Relaxed structures from a DFT study of an adlayer of atomic Br on Al-terminated γ-TiAl(110)

They can include metastable forms and reference structures, such as a clean host or a free molecule. Learned potentials proposed many of the starting structures, and made any amorphous part.

A slab (Al48Br8Ti36), relaxed in rev-vdW-DF2 with the first 48 atoms held:
92
Lattice="12.1905 0 0 -4.0635 11.2331 0 0 0 25" pbc="T T F"
Al 0 1.404 6
Al 4.064 1.404 6
Al 8.127 1.404 6
Al 0 4.212 6
Al 4.064 4.212 6
Al 8.127 4.212 6
Al 0 7.021 6
Al 4.064 7.021 6
Al 8.127 7.021 6
Al 0 9.829 6
Al 4.064 9.829 6
Al 8.127 9.829 6
Ti 2.032 0 7.404
Ti 6.095 0 7.404
Ti 10.159 0 7.404
Ti 2.032 2.808 7.404
Ti 6.095 2.808 7.404
Ti 10.159 2.808 7.404
Ti -2.032 5.617 7.404
Ti 2.032 5.617 7.404
Ti 6.095 5.617 7.404
Ti -2.032 8.425 7.404
Ti 2.032 8.425 7.404
Ti 6.095 8.425 7.404
Al 0 1.404 8.808
Al 4.064 1.404 8.808
Al 8.127 1.404 8.808
Al 0 4.212 8.808
Al 4.064 4.212 8.808
Al 8.127 4.212 8.808
Al 0 7.021 8.808
Al 4.064 7.021 8.808
Al 8.127 7.021 8.808
Al 0 9.829 8.808
Al 4.064 9.829 8.808
Al 8.127 9.829 8.808
Ti 2.032 0 10.212
Ti 6.095 0 10.212
Ti 10.159 0 10.212
Ti 2.032 2.808 10.212
Ti 6.095 2.808 10.212
Ti 10.159 2.808 10.212
Ti -2.032 5.617 10.212
Ti 2.032 5.617 10.212
Ti 6.095 5.617 10.212
Ti -2.032 8.425 10.212
Ti 2.032 8.425 10.212
Ti 6.095 8.425 10.212
Al -0.001 1.408 11.648
Al 8.13 1.396 11.594
Al -0.007 4.225 11.625
Al 4.055 4.185 11.639
Al 8.129 4.222 11.583
Al 0.003 7.028 11.636
Al 4.062 6.996 11.617
Al 8.13 7.045 11.595
Al 0.004 9.835 11.641
Al 4.076 9.807 11.611
Al 8.124 9.844 11.635
Al 4.062 1.402 11.693
Ti 10.089 2.832 12.941
Ti 6.133 5.607 12.94
Ti 6.177 2.799 13.03
Ti -2.046 5.671 12.963
Ti 2.108 8.393 12.994
Ti 6.09 8.415 13.015
Ti 2.068 11.21 12.993
Ti 6.116 11.224 12.997
Ti 2.013 0.002 13.053
Ti 1.969 2.793 13.093
Ti 1.986 5.542 13.054
Ti -2.082 8.499 13.055
Al 8.165 1.423 14.443
Al 4.214 4.105 14.412
Al -0.158 4.246 14.441
Al 8.155 4.202 14.419
Al -0.005 6.993 14.426
Al 4.114 7.023 14.419
Al 8.085 7.056 14.427
Al 4.094 9.791 14.434
Al 0.126 9.904 14.424
Al 7.894 9.833 14.619
Al 11.562 1.432 14.764
Al 5.086 1.398 15.032
Br 1.96 1.367 15.265
Br 8.331 0.007 16.544
Br 4.029 5.561 16.481
Br 8.136 5.609 16.517
Br -0.01 8.442 16.504
Br -0.733 2.976 16.722
Br 8.15 9.838 16.96
Br 4.85 1.524 17.324

A slab (Al48Br8Ti36), relaxed in rev-vdW-DF2 with the first 48 atoms held:
92
Lattice="12.1905 0 0 -4.0635 11.2331 0 0 0 25" pbc="T T F"
Al 0 1.404 6
Al 4.064 1.404 6
Al 8.127 1.404 6
Al 0 4.212 6
Al 4.064 4.212 6
Al 8.127 4.212 6
Al 0 7.021 6
Al 4.064 7.021 6
Al 8.127 7.021 6
Al 0 9.829 6
Al 4.064 9.829 6
Al 8.127 9.829 6
Ti 2.032 0 7.404
Ti 6.095 0 7.404
Ti 10.159 0 7.404
Ti 2.032 2.808 7.404
Ti 6.095 2.808 7.404
Ti 10.159 2.808 7.404
Ti -2.032 5.617 7.404
Ti 2.032 5.617 7.404
Ti 6.095 5.617 7.404
Ti -2.032 8.425 7.404
Ti 2.032 8.425 7.404
Ti 6.095 8.425 7.404
Al 0 1.404 8.808
Al 4.064 1.404 8.808
Al 8.127 1.404 8.808
Al 0 4.212 8.808
Al 4.064 4.212 8.808
Al 8.127 4.212 8.808
Al 0 7.021 8.808
Al 4.064 7.021 8.808
Al 8.127 7.021 8.808
Al 0 9.829 8.808
Al 4.064 9.829 8.808
Al 8.127 9.829 8.808
Ti 2.032 0 10.212
Ti 6.095 0 10.212
Ti 10.159 0 10.212
Ti 2.032 2.808 10.212
Ti 6.095 2.808 10.212
Ti 10.159 2.808 10.212
Ti -2.032 5.617 10.212
Ti 2.032 5.617 10.212
Ti 6.095 5.617 10.212
Ti -2.032 8.425 10.212
Ti 2.032 8.425 10.212
Ti 6.095 8.425 10.212
Al 8.132 1.391 11.599
Al 8.145 4.213 11.586
Al -0.02 7.014 11.619
Al 4.061 6.962 11.619
Al 8.149 7.051 11.57
Al 0.009 9.845 11.619
Al 4.055 9.8 11.584
Al 8.132 9.878 11.598
Al 0.002 1.432 11.703
Al 4.069 1.428 11.693
Al -0.016 4.2 11.68
Al 4.066 4.199 11.719
Ti 6.104 8.426 12.892
Ti 6.185 2.802 13.021
Ti 6.21 5.616 12.967
Ti 10.09 5.645 13.02
Ti 2.053 8.322 12.965
Ti -2.055 8.524 12.951
Ti 2.079 11.191 12.983
Ti 6.039 11.215 13.025
Ti 2.055 0.075 13.092
Ti 10.071 2.841 13.053
Ti 1.951 5.561 13.072
Ti 2.034 2.833 13.184
Al 8.122 1.373 14.346
Al 4.278 6.864 14.376
Al -0.16 6.986 14.391
Al 8.137 7.041 14.364
Al 4.072 9.806 14.381
Al 0.138 9.886 14.391
Al 7.988 9.876 14.365
Al -0.463 1.431 14.521
Al 8.129 4.24 14.508
Al -0.944 4.271 15
Al 5.211 1.369 15.051
Al 5.334 4.257 15.058
Br 1.877 1.222 15.448
Br 2.341 4.483 15.35
Br 3.997 8.306 16.438
Br -0.004 8.429 16.455
Br 8.13 8.48 16.468
Br 7.035 4.443 16.915
Br 4.963 1.063 17.337
Br -0.811 4.213 17.31

A slab (Al48Br8Ti36), relaxed in rev-vdW-DF2 with the first 48 atoms held:
92
Lattice="12.1905 0 0 -4.0635 11.2331 0 0 0 25" pbc="T T F"
Al 0 1.404 6
Al 4.064 1.404 6
Al 8.127 1.404 6
Al 0 4.212 6
Al 4.064 4.212 6
Al 8.127 4.212 6
Al 0 7.021 6
Al 4.064 7.021 6
Al 8.127 7.021 6
Al 0 9.829 6
Al 4.064 9.829 6
Al 8.127 9.829 6
Ti 2.032 0 7.404
Ti 6.095 0 7.404
Ti 10.159 0 7.404
Ti 2.032 2.808 7.404
Ti 6.095 2.808 7.404
Ti 10.159 2.808 7.404
Ti -2.032 5.617 7.404
Ti 2.032 5.617 7.404
Ti 6.095 5.617 7.404
Ti -2.032 8.425 7.404
Ti 2.032 8.425 7.404
Ti 6.095 8.425 7.404
Al 0 1.404 8.808
Al 4.064 1.404 8.808
Al 8.127 1.404 8.808
Al 0 4.212 8.808
Al 4.064 4.212 8.808
Al 8.127 4.212 8.808
Al 0 7.021 8.808
Al 4.064 7.021 8.808
Al 8.127 7.021 8.808
Al 0 9.829 8.808
Al 4.064 9.829 8.808
Al 8.127 9.829 8.808
Ti 2.032 0 10.212
Ti 6.095 0 10.212
Ti 10.159 0 10.212
Ti 2.032 2.808 10.212
Ti 6.095 2.808 10.212
Ti 10.159 2.808 10.212
Ti -2.032 5.617 10.212
Ti 2.032 5.617 10.212
Ti 6.095 5.617 10.212
Ti -2.032 8.425 10.212
Ti 2.032 8.425 10.212
Ti 6.095 8.425 10.212
Al 8.128 1.387 11.589
Al 8.126 4.221 11.591
Al -0.015 7.001 11.628
Al 4.062 6.977 11.598
Al 8.142 7.053 11.571
Al 0.007 9.835 11.617
Al 4.053 9.806 11.58
Al 8.133 9.88 11.598
Al 0.001 1.437 11.71
Al 4.065 1.412 11.679
Al -0.008 4.205 11.702
Al 4.069 4.192 11.701
Ti 6.099 8.438 12.886
Ti 6.174 2.78 12.994
Ti 10.045 2.846 13.049
Ti 6.178 5.643 12.992
Ti 10.069 5.644 13.022
Ti 2.056 8.325 12.961
Ti -2.056 8.51 12.955
Ti 2.073 11.184 12.982
Ti 6.028 11.223 13.022
Ti 2.061 0.06 13.079
Ti 2.024 5.561 13.088
Ti 2.055 2.813 13.195
Al 8.104 1.371 14.345
Al -0.15 6.957 14.393
Al 4.259 6.973 14.363
Al 8.122 7.047 14.385
Al 4.062 9.821 14.389
Al 0.138 9.877 14.389
Al 7.977 9.889 14.36
Al -0.498 1.443 14.53
Al 4.67 4.199 14.577
Al 8.076 4.228 14.599
Al 5.133 1.359 15.005
Al -1.051 4.268 15.042
Br 1.843 1.187 15.441
Br 2.312 4.445 15.437
Br 0.002 8.425 16.449
Br 4.024 8.352 16.47
Br 8.149 8.517 16.462
Br 7.702 4.358 16.924
Br 4.91 1.278 17.303
Br -0.613 4.174 17.31

A slab (Al48Br10Ti36), relaxed in rev-vdW-DF2 with the first 48 atoms held:
94
Lattice="12.1905 0 0 -4.0635 11.2331 0 0 0 25" pbc="T T F"
Al 0 1.404 6
Al 4.064 1.404 6
Al 8.127 1.404 6
Al 0 4.212 6
Al 4.064 4.212 6
Al 8.127 4.212 6
Al 0 7.021 6
Al 4.064 7.021 6
Al 8.127 7.021 6
Al 0 9.829 6
Al 4.064 9.829 6
Al 8.127 9.829 6
Ti 2.032 0 7.404
Ti 6.095 0 7.404
Ti 10.159 0 7.404
Ti 2.032 2.808 7.404
Ti 6.095 2.808 7.404
Ti 10.159 2.808 7.404
Ti -2.032 5.617 7.404
Ti 2.032 5.617 7.404
Ti 6.095 5.617 7.404
Ti -2.032 8.425 7.404
Ti 2.032 8.425 7.404
Ti 6.095 8.425 7.404
Al 0 1.404 8.808
Al 4.064 1.404 8.808
Al 8.127 1.404 8.808
Al 0 4.212 8.808
Al 4.064 4.212 8.808
Al 8.127 4.212 8.808
Al 0 7.021 8.808
Al 4.064 7.021 8.808
Al 8.127 7.021 8.808
Al 0 9.829 8.808
Al 4.064 9.829 8.808
Al 8.127 9.829 8.808
Ti 2.032 0 10.212
Ti 6.095 0 10.212
Ti 10.159 0 10.212
Ti 2.032 2.808 10.212
Ti 6.095 2.808 10.212
Ti 10.159 2.808 10.212
Ti -2.032 5.617 10.212
Ti 2.032 5.617 10.212
Ti 6.095 5.617 10.212
Ti -2.032 8.425 10.212
Ti 2.032 8.425 10.212
Ti 6.095 8.425 10.212
Al 8.137 1.412 11.572
Al 4.053 4.166 11.646
Al 8.129 4.231 11.572
Al 0.014 7.034 11.63
Al 4.059 6.983 11.594
Al 8.106 7.079 11.587
Al 4.065 9.82 11.578
Al 0.007 1.437 11.699
Al 4.071 1.367 11.678
Al 0.01 4.211 11.708
Al 0.006 9.812 11.704
Al 8.115 9.856 11.675
Ti 6.18 2.781 12.938
Ti 6.055 5.606 12.923
Ti 10.086 5.762 12.901
Ti 10.114 0.057 12.982
Ti 2.086 5.59 13.018
Ti 2.135 8.35 13.015
Ti 6.019 8.42 12.975
Ti -2.048 11.23 13.02
Ti 2.107 11.191 12.999
Ti 2.105 2.747 13.121
Ti 10.065 2.856 13.059
Ti -2.093 8.474 13.165
Al 8.113 1.424 14.44
Al 8.099 4.242 14.399
Al 7.866 7.04 14.374
Al 0.066 7.062 14.37
Al 4.098 9.806 14.428
Al 7.599 9.858 14.516
Al 4.312 7.008 14.584
Al 4.912 1.359 14.837
Al 4.799 4.178 14.757
Al -0.919 4.296 14.843
Al 11.14 1.443 15.034
Al 1.076 9.748 15.024
Br 2.356 1.129 15.288
Br 2.229 4.353 15.261
Br -2.543 9.148 15.726
Br 7.95 5.646 16.516
Br 8.168 0.006 16.574
Br -0.453 5.807 16.696
Br 5.083 2.819 16.913
Br 4.135 7.002 16.935
Br -0.584 1.613 17.305
Br 0.611 9.7 17.291

A slab (Al48Br10Ti36), relaxed in rev-vdW-DF2 with the first 48 atoms held:
94
Lattice="12.1905 0 0 -4.0635 11.2331 0 0 0 25" pbc="T T F"
Al 0 1.404 6
Al 4.064 1.404 6
Al 8.127 1.404 6
Al 0 4.212 6
Al 4.064 4.212 6
Al 8.127 4.212 6
Al 0 7.021 6
Al 4.064 7.021 6
Al 8.127 7.021 6
Al 0 9.829 6
Al 4.064 9.829 6
Al 8.127 9.829 6
Ti 2.032 0 7.404
Ti 6.095 0 7.404
Ti 10.159 0 7.404
Ti 2.032 2.808 7.404
Ti 6.095 2.808 7.404
Ti 10.159 2.808 7.404
Ti -2.032 5.617 7.404
Ti 2.032 5.617 7.404
Ti 6.095 5.617 7.404
Ti -2.032 8.425 7.404
Ti 2.032 8.425 7.404
Ti 6.095 8.425 7.404
Al 0 1.404 8.808
Al 4.064 1.404 8.808
Al 8.127 1.404 8.808
Al 0 4.212 8.808
Al 4.064 4.212 8.808
Al 8.127 4.212 8.808
Al 0 7.021 8.808
Al 4.064 7.021 8.808
Al 8.127 7.021 8.808
Al 0 9.829 8.808
Al 4.064 9.829 8.808
Al 8.127 9.829 8.808
Ti 2.032 0 10.212
Ti 6.095 0 10.212
Ti 10.159 0 10.212
Ti 2.032 2.808 10.212
Ti 6.095 2.808 10.212
Ti 10.159 2.808 10.212
Ti -2.032 5.617 10.212
Ti 2.032 5.617 10.212
Ti 6.095 5.617 10.212
Ti -2.032 8.425 10.212
Ti 2.032 8.425 10.212
Ti 6.095 8.425 10.212
Al 8.137 1.412 11.572
Al 4.053 4.167 11.645
Al 8.127 4.231 11.572
Al 0.014 7.034 11.632
Al 4.06 6.983 11.593
Al 8.104 7.079 11.585
Al 4.066 9.82 11.578
Al 0.008 1.438 11.699
Al 4.071 1.367 11.676
Al 0.01 4.212 11.71
Al 0.006 9.81 11.704
Al 8.115 9.857 11.674
Ti 6.178 2.781 12.936
Ti 6.054 5.606 12.924
Ti 10.081 5.763 12.9
Ti 10.115 0.058 12.982
Ti 2.09 5.59 13.019
Ti 2.138 8.349 13.017
Ti 6.021 8.42 12.974
Ti -2.047 11.229 13.016
Ti 2.107 11.189 12.999
Ti 2.108 2.749 13.12
Ti 10.064 2.857 13.059
Ti -2.1 8.473 13.164
Al 8.111 1.424 14.439
Al 8.095 4.241 14.398
Al 7.871 7.037 14.374
Al 0.063 7.065 14.369
Al 4.1 9.807 14.428
Al 7.602 9.862 14.515
Al 4.318 7.012 14.59
Al 4.908 1.357 14.833
Al 4.798 4.178 14.758
Al -0.932 4.296 14.849
Al 11.134 1.444 15.035
Al 1.078 9.746 15.025
Br 2.351 1.124 15.286
Br 2.227 4.353 15.262
Br -2.548 9.14 15.732
Br 7.945 5.641 16.518
Br 8.17 0.01 16.575
Br -0.456 5.812 16.695
Br 5.078 2.815 16.911
Br 4.142 7.003 16.941
Br -0.586 1.621 17.305
Br 0.615 9.699 17.292

A slab (Al48Br10Ti36), relaxed in rev-vdW-DF2 with the first 48 atoms held:
94
Lattice="12.1905 0 0 -4.0635 11.2331 0 0 0 25" pbc="T T F"
Al 0 1.404 6
Al 4.064 1.404 6
Al 8.127 1.404 6
Al 0 4.212 6
Al 4.064 4.212 6
Al 8.127 4.212 6
Al 0 7.021 6
Al 4.064 7.021 6
Al 8.127 7.021 6
Al 0 9.829 6
Al 4.064 9.829 6
Al 8.127 9.829 6
Ti 2.032 0 7.404
Ti 6.095 0 7.404
Ti 10.159 0 7.404
Ti 2.032 2.808 7.404
Ti 6.095 2.808 7.404
Ti 10.159 2.808 7.404
Ti -2.032 5.617 7.404
Ti 2.032 5.617 7.404
Ti 6.095 5.617 7.404
Ti -2.032 8.425 7.404
Ti 2.032 8.425 7.404
Ti 6.095 8.425 7.404
Al 0 1.404 8.808
Al 4.064 1.404 8.808
Al 8.127 1.404 8.808
Al 0 4.212 8.808
Al 4.064 4.212 8.808
Al 8.127 4.212 8.808
Al 0 7.021 8.808
Al 4.064 7.021 8.808
Al 8.127 7.021 8.808
Al 0 9.829 8.808
Al 4.064 9.829 8.808
Al 8.127 9.829 8.808
Ti 2.032 0 10.212
Ti 6.095 0 10.212
Ti 10.159 0 10.212
Ti 2.032 2.808 10.212
Ti 6.095 2.808 10.212
Ti 10.159 2.808 10.212
Ti -2.032 5.617 10.212
Ti 2.032 5.617 10.212
Ti 6.095 5.617 10.212
Ti -2.032 8.425 10.212
Ti 2.032 8.425 10.212
Ti 6.095 8.425 10.212
Al 8.137 1.412 11.573
Al 4.052 4.166 11.646
Al 8.128 4.231 11.572
Al 0.013 7.034 11.632
Al 4.06 6.983 11.593
Al 8.104 7.08 11.586
Al 4.065 9.82 11.579
Al 0.009 1.438 11.7
Al 4.07 1.366 11.677
Al 0.01 4.212 11.711
Al 0.005 9.809 11.704
Al 8.114 9.857 11.673
Ti 6.177 2.78 12.935
Ti 6.053 5.605 12.922
Ti 10.081 5.764 12.9
Ti 10.116 0.059 12.981
Ti 2.091 5.589 13.018
Ti 2.136 8.35 13.015
Ti 6.02 8.421 12.973
Ti -2.046 11.227 13.017
Ti 2.106 11.189 12.999
Ti 2.108 2.748 13.12
Ti 10.065 2.857 13.061
Ti -2.1 8.473 13.167
Al 8.111 1.424 14.439
Al 8.094 4.241 14.397
Al 7.863 7.038 14.376
Al 0.064 7.063 14.369
Al 4.099 9.807 14.426
Al 7.6 9.86 14.516
Al 4.322 7.011 14.589
Al 4.911 1.357 14.837
Al 4.793 4.178 14.754
Al -0.935 4.298 14.85
Al 11.135 1.445 15.038
Al 1.077 9.746 15.025
Br 2.353 1.126 15.286
Br 2.226 4.351 15.262
Br -2.546 9.145 15.731
Br 7.948 5.638 16.517
Br 8.172 0.007 16.573
Br -0.455 5.813 16.696
Br 5.08 2.817 16.911
Br 4.148 7 16.939
Br -0.585 1.62 17.308
Br 0.616 9.699 17.293

A slab (Al48Br12Ti36), relaxed in rev-vdW-DF2 with the first 48 atoms held:
96
Lattice="12.1905 0 0 -4.0635 11.2331 0 0 0 25" pbc="T T F"
Al 0 1.404 6
Al 4.064 1.404 6
Al 8.127 1.404 6
Al 0 4.212 6
Al 4.064 4.212 6
Al 8.127 4.212 6
Al 0 7.021 6
Al 4.064 7.021 6
Al 8.127 7.021 6
Al 0 9.829 6
Al 4.064 9.829 6
Al 8.127 9.829 6
Ti 2.032 0 7.404
Ti 6.095 0 7.404
Ti 10.159 0 7.404
Ti 2.032 2.808 7.404
Ti 6.095 2.808 7.404
Ti 10.159 2.808 7.404
Ti -2.032 5.617 7.404
Ti 2.032 5.617 7.404
Ti 6.095 5.617 7.404
Ti -2.032 8.425 7.404
Ti 2.032 8.425 7.404
Ti 6.095 8.425 7.404
Al 0 1.404 8.808
Al 4.064 1.404 8.808
Al 8.127 1.404 8.808
Al 0 4.212 8.808
Al 4.064 4.212 8.808
Al 8.127 4.212 8.808
Al 0 7.021 8.808
Al 4.064 7.021 8.808
Al 8.127 7.021 8.808
Al 0 9.829 8.808
Al 4.064 9.829 8.808
Al 8.127 9.829 8.808
Ti 2.032 0 10.212
Ti 6.095 0 10.212
Ti 10.159 0 10.212
Ti 2.032 2.808 10.212
Ti 6.095 2.808 10.212
Ti 10.159 2.808 10.212
Ti -2.032 5.617 10.212
Ti 2.032 5.617 10.212
Ti 6.095 5.617 10.212
Ti -2.032 8.425 10.212
Ti 2.032 8.425 10.212
Ti 6.095 8.425 10.212
Al -0.006 1.386 11.601
Al 4.069 4.17 11.603
Al 4.054 7.011 11.595
Al 0.014 9.832 11.621
Al 8.111 9.806 11.605
Al 4.053 9.89 11.598
Al 4.083 1.405 11.664
Al 8.145 1.44 11.655
Al -0.015 4.207 11.653
Al 8.144 4.22 11.682
Al -0.011 7.02 11.681
Al 8.126 6.989 11.68
Ti 5.994 8.461 12.931
Ti 6.123 0.08 12.995
Ti 1.976 2.696 13.001
Ti 10.206 2.771 13.037
Ti 6.133 2.869 13.011
Ti 2.055 5.603 12.962
Ti -2.049 8.433 13.037
Ti 2.064 8.461 12.986
Ti -2.046 11.158 12.976
Ti 10.174 0.027 13.068
Ti 6.043 5.598 13.084
Ti 10.157 5.58 13.085
Al 3.957 4.239 14.332
Al 0.042 1.341 14.44
Al 0.363 4.218 14.431
Al 4.019 7.023 14.435
Al 0.116 9.771 14.403
Al 4.019 9.781 14.405
Al 8.039 9.857 14.386
Al 7.673 7.132 14.587
Al 1.023 7.018 14.973
Br 6.376 1.513 15.114
Br 10.138 4.002 15.287
Br -2.01 7.19 15.258
Al 2.648 0.862 15.425
Al 9.553 0.505 15.609
Al 6.23 5.141 15.709
Br 3.535 3.015 16.47
Br 7.564 8.761 16.626
Br 3.862 9.979 16.818
Br -0.108 10.511 16.822
Br 0.722 1.078 16.942
Br 4.509 6.51 16.89
Br 0.821 6.788 17.272
Br 7.301 4.288 17.54
Br 9.657 1.568 17.657

A slab (Al48Br12Ti36), relaxed in rev-vdW-DF2 with the first 48 atoms held:
96
Lattice="12.1905 0 0 -4.0635 11.2331 0 0 0 25" pbc="T T F"
Al 0 1.404 6
Al 4.064 1.404 6
Al 8.127 1.404 6
Al 0 4.212 6
Al 4.064 4.212 6
Al 8.127 4.212 6
Al 0 7.021 6
Al 4.064 7.021 6
Al 8.127 7.021 6
Al 0 9.829 6
Al 4.064 9.829 6
Al 8.127 9.829 6
Ti 2.032 0 7.404
Ti 6.095 0 7.404
Ti 10.159 0 7.404
Ti 2.032 2.808 7.404
Ti 6.095 2.808 7.404
Ti 10.159 2.808 7.404
Ti -2.032 5.617 7.404
Ti 2.032 5.617 7.404
Ti 6.095 5.617 7.404
Ti -2.032 8.425 7.404
Ti 2.032 8.425 7.404
Ti 6.095 8.425 7.404
Al 0 1.404 8.808
Al 4.064 1.404 8.808
Al 8.127 1.404 8.808
Al 0 4.212 8.808
Al 4.064 4.212 8.808
Al 8.127 4.212 8.808
Al 0 7.021 8.808
Al 4.064 7.021 8.808
Al 8.127 7.021 8.808
Al 0 9.829 8.808
Al 4.064 9.829 8.808
Al 8.127 9.829 8.808
Ti 2.032 0 10.212
Ti 6.095 0 10.212
Ti 10.159 0 10.212
Ti 2.032 2.808 10.212
Ti 6.095 2.808 10.212
Ti 10.159 2.808 10.212
Ti -2.032 5.617 10.212
Ti 2.032 5.617 10.212
Ti 6.095 5.617 10.212
Ti -2.032 8.425 10.212
Ti 2.032 8.425 10.212
Ti 6.095 8.425 10.212
Al 4.057 1.43 11.643
Al 8.133 1.363 11.605
Al 8.127 4.186 11.584
Al -0.028 7.013 11.592
Al 4.073 7.025 11.643
Al 8.119 7.068 11.596
Al 0 9.811 11.589
Al 0.014 1.407 11.701
Al -0.013 4.168 11.673
Al 4.061 4.226 11.697
Al 4.082 9.808 11.667
Al 8.142 9.883 11.654
Ti 10.047 5.622 12.916
Ti 10.152 0.035 13.025
Ti 6.163 2.803 12.986
Ti 1.95 5.628 13
Ti 6.17 5.626 12.993
Ti 1.97 8.37 12.977
Ti -2.066 8.463 13.014
Ti 6.168 8.474 12.979
Ti 1.991 11.148 12.995
Ti -1.946 11.224 13.016
Ti 2.038 2.803 13.095
Ti 10.098 2.757 13.094
Al 7.981 1.348 14.404
Al 4.447 1.421 14.429
Al 4.237 6.863 14.354
Al -0.13 7.061 14.365
Al -0.014 9.764 14.404
Al 8.138 4.185 14.469
Al 8.231 6.973 14.509
Al -0.467 4.324 14.591
Al 5.156 4.203 15.029
Br 2.064 4.435 15.241
Al -2.978 9.431 15.215
Br 6.385 9.937 15.157
Br 2.041 1.239 15.303
Al 2.558 10.023 15.436
Al 10.305 2.306 15.728
Br 3.594 7.978 16.48
Br -0.589 6.021 16.592
Br 7.333 6.88 16.709
Br 7.76 0.44 16.848
Br 8.706 3.782 16.915
Br 0.555 9.928 16.9
Br 4.848 3.783 17.287
Br 11.479 1.528 17.535
Br -2.841 9.71 17.483

A slab (Al48Br12Ti36), relaxed in rev-vdW-DF2 with the first 48 atoms held:
96
Lattice="12.1905 0 0 -4.0635 11.2331 0 0 0 25" pbc="T T F"
Al 0 1.404 6
Al 4.064 1.404 6
Al 8.127 1.404 6
Al 0 4.212 6
Al 4.064 4.212 6
Al 8.127 4.212 6
Al 0 7.021 6
Al 4.064 7.021 6
Al 8.127 7.021 6
Al 0 9.829 6
Al 4.064 9.829 6
Al 8.127 9.829 6
Ti 2.032 0 7.404
Ti 6.095 0 7.404
Ti 10.159 0 7.404
Ti 2.032 2.808 7.404
Ti 6.095 2.808 7.404
Ti 10.159 2.808 7.404
Ti -2.032 5.617 7.404
Ti 2.032 5.617 7.404
Ti 6.095 5.617 7.404
Ti -2.032 8.425 7.404
Ti 2.032 8.425 7.404
Ti 6.095 8.425 7.404
Al 0 1.404 8.808
Al 4.064 1.404 8.808
Al 8.127 1.404 8.808
Al 0 4.212 8.808
Al 4.064 4.212 8.808
Al 8.127 4.212 8.808
Al 0 7.021 8.808
Al 4.064 7.021 8.808
Al 8.127 7.021 8.808
Al 0 9.829 8.808
Al 4.064 9.829 8.808
Al 8.127 9.829 8.808
Ti 2.032 0 10.212
Ti 6.095 0 10.212
Ti 10.159 0 10.212
Ti 2.032 2.808 10.212
Ti 6.095 2.808 10.212
Ti 10.159 2.808 10.212
Ti -2.032 5.617 10.212
Ti 2.032 5.617 10.212
Ti 6.095 5.617 10.212
Ti -2.032 8.425 10.212
Ti 2.032 8.425 10.212
Ti 6.095 8.425 10.212
Al 8.148 4.197 11.537
Al 8.127 1.334 11.596
Al 0.007 1.422 11.625
Al 0.002 4.211 11.64
Al 8.146 7.039 11.563
Al -0.022 7.062 11.637
Al 8.128 9.875 11.605
Al 4.06 1.417 11.696
Al 4.062 4.221 11.691
Al 4.063 7.033 11.677
Al -0.007 9.835 11.661
Al 4.064 9.779 11.691
Ti 6.189 2.828 12.914
Ti 10.126 2.775 12.922
Ti 10.072 5.611 12.93
Ti 6.237 5.602 12.956
Ti 1.942 5.675 12.962
Ti 6.217 8.408 12.961
Ti -2.166 8.504 13.015
Ti 6.095 11.175 13.012
Ti 1.947 0.07 13.099
Ti 2.007 2.834 13.12
Ti 2.047 11.141 13.079
Ti 2.076 8.397 13.255
Al 8.123 1.317 14.389
Al 8.179 4.227 14.388
Al 4.463 6.82 14.351
Al -0.338 7.067 14.391
Al -0.114 9.792 14.422
Al -0.373 1.416 14.489
Al 4.614 1.504 14.47
Al 8.294 6.998 14.542
Al -0.802 4.228 14.937
Al 8.616 9.796 14.927
Al 5.195 4.213 14.996
Br 1.916 4.497 15.168
Br 5.954 9.69 15.156
Br 2.426 1.331 15.447
Al 2.343 10.533 15.646
Br 2.87 7.774 15.871
Br 8.111 2.862 16.439
Br -0.653 6.124 16.688
Br -0.541 2.442 16.769
Br 7.686 6.564 16.784
Br 0.22 9.921 16.906
Br 4.668 4.041 17.249
Br -3.435 10.089 17.238
Br 3.606 10.855 17.581
